Relaxed crystal structures

Pb4NdTe5 (R-3m), relaxed in r2SCAN+rVV10:
{"group": "R-3m", "cell": {"a": 4.446, "c": 60.481}, "sites": [["Nd", "3a", 0, 0, 0], ["Pb", "6c", 0, 0, 0.1992], ["Pb", "6c", 0, 0, 0.4019], ["Te", "6c", 0, 0, 0.0988], ["Te", "6c", 0, 0, 0.3022], ["Te", "3b", 0, 0, 0.5]]}

CaPb4Te5 (R-3m), relaxed in r2SCAN+rVV10:
{"group": "R-3m", "cell": {"a": 4.584, "c": 56.018}, "sites": [["Ca", "3a", 0, 0, 0], ["Pb", "6c", 0, 0, 0.2002], ["Pb", "6c", 0, 0, 0.3994], ["Te", "6c", 0, 0, 0.0997], ["Te", "6c", 0, 0, 0.3014], ["Te", "3b", 0, 0, 0.5]]}

NdIn4Te5 (R-3m), relaxed in r2SCAN+rVV10:
{"group": "R-3m", "cell": {"a": 4.404, "c": 57.214}, "sites": [["Nd", "3a", 0, 0, 0], ["In", "6c", 0, 0, 0.1982], ["In", "6c", 0, 0, 0.404], ["Te", "6c", 0, 0, 0.1063], ["Te", "6c", 0, 0, 0.3003], ["Te", "3b", 0, 0, 0.5]]}

NdInTe2 (R-3m), relaxed in r2SCAN+rVV10:
{"group": "R-3m", "cell": {"a": 4.489, "c": 24.09}, "sites": [["Nd", "3a", 0, 0, 0], ["In", "3b", 0, 0, 0.5], ["Te", "6c", 0, 0, 0.2567]]}

NdMg4Te5 (P-6m2), relaxed in r2SCAN+rVV10:
{"group": "P-6m2", "cell": {"a": 4.197, "c": 17.857}, "sites": [["Nd", "1e", "2/3", "1/3", 0], ["Mg", "2g", 0, 0, 0.2129], ["Mg", "2g", 0, 0, 0.4044], ["Te", "2h", "1/3", "2/3", 0.119], ["Te", "2i", "2/3", "1/3", 0.3087], ["Te", "1d", "1/3", "2/3", 0.5]]}

CsNd2Te6 (I4/mmm), relaxed in r2SCAN+rVV10:
{"group": "I4/mmm", "cell": {"a": 4.487, "c": 30.903}, "sites": [["Cs", "2a", 0, 0, 0], ["Nd", "4e", 0, 0, 0.3173], ["Te", "4e", 0, 0, 0.2117], ["Te", "8g", 0, 0.5, 0.1013]]}

Tl4NdTe5 (R-3m), relaxed in r2SCAN:
{"group": "R-3m", "cell": {"a": 4.517, "c": 59.166}, "sites": [["Nd", "3a", 0, 0, 0], ["Tl", "6c", 0, 0, 0.1981], ["Tl", "6c", 0, 0, 0.4028], ["Te", "6c", 0, 0, 0.1068], ["Te", "6c", 0, 0, 0.3025], ["Te", "3b", 0, 0, 0.5]]}

K5Nd2Te3 (R-3m), relaxed in r2SCAN:
{"group": "R-3m", "cell": {"a": 4.589, "c": 83.706}, "sites": [["Te", "3a", 0, 0, 0], ["Nd", "6c", 0, 0, 0.3118], ["Te", "6c", 0, 0, 0.3764], ["K", "6c", 0, 0, 0.069], ["K", "6c", 0, 0, 0.214], ["K", "3b", 0, 0, 0.5]]}

Li2NdTe2 (P-3m1), relaxed in r2SCAN:
{"group": "P-3m1", "cell": {"a": 4.556, "c": 14.857}, "sites": [["Te", "1a", 0, 0, 0], ["Nd", "2d", "1/3", "2/3", 0.1136], ["Te", "2d", "2/3", "1/3", 0.2471], ["Li", "2c", 0, 0, 0.3074], ["Li", "2d", "2/3", "1/3", 0.4372], ["Te", "1b", 0, 0, 0.5]]}

Li2NdTe2 (P-3m1), relaxed in r2SCAN+rVV10:
{"group": "P-3m1", "cell": {"a": 4.536, "c": 14.802}, "sites": [["Te", "1a", 0, 0, 0], ["Nd", "2d", "1/3", "2/3", 0.1141], ["Te", "2d", "2/3", "1/3", 0.2476], ["Li", "2c", 0, 0, 0.3079], ["Li", "2d", "2/3", "1/3", 0.4372], ["Te", "1b", 0, 0, 0.5]]}

Nd2Mg3Te5 (P3m1), relaxed in r2SCAN+rVV10:
{"group": "P3m1", "cell": {"a": 4.525, "c": 18.564}, "sites": [["Te", "1a", 0, 0, 0], ["Nd", "1b", "1/3", "2/3", 0.1121], ["Te", "1c", "2/3", "1/3", 0.2034], ["Nd", "1a", 0, 0, 0.2986], ["Te", "1b", "1/3", "2/3", 0.3947], ["Mg", "1b", "1/3", "2/3", 0.5423], ["Te", "1a", 0, 0, 0.5957], ["Mg", "1a", 0, 0, 0.7437], ["Te", "1c", "2/3", "1/3", 0.7972], ["Mg", "1c", "2/3", "1/3", 0.9447]]}

Nd2Mg3Te5 (P-3m1), relaxed in r2SCAN+rVV10:
{"group": "P-3m1", "cell": {"a": 4.277, "c": 17.99}, "sites": [["Te", "1a", 0, 0, 0], ["Nd", "2d", "1/3", "2/3", 0.1024], ["Te", "2d", "2/3", "1/3", 0.2195], ["Mg", "2c", 0, 0, 0.312], ["Te", "2d", "1/3", "2/3", 0.4059], ["Mg", "1b", 0, 0, 0.5]]}

NdCu4Te4 (R-3m), relaxed in r2SCAN+rVV10:
{"group": "R-3m", "cell": {"a": 4.346, "c": 41.353}, "sites": [["Nd", "3a", 0, 0, 0], ["Te", "6c", 0, 0, 0.3785], ["Cu", "6c", 0, 0, 0.4401], ["Te", "6c", 0, 0, 0.2097], ["Cu", "6c", 0, 0, 0.1475]]}
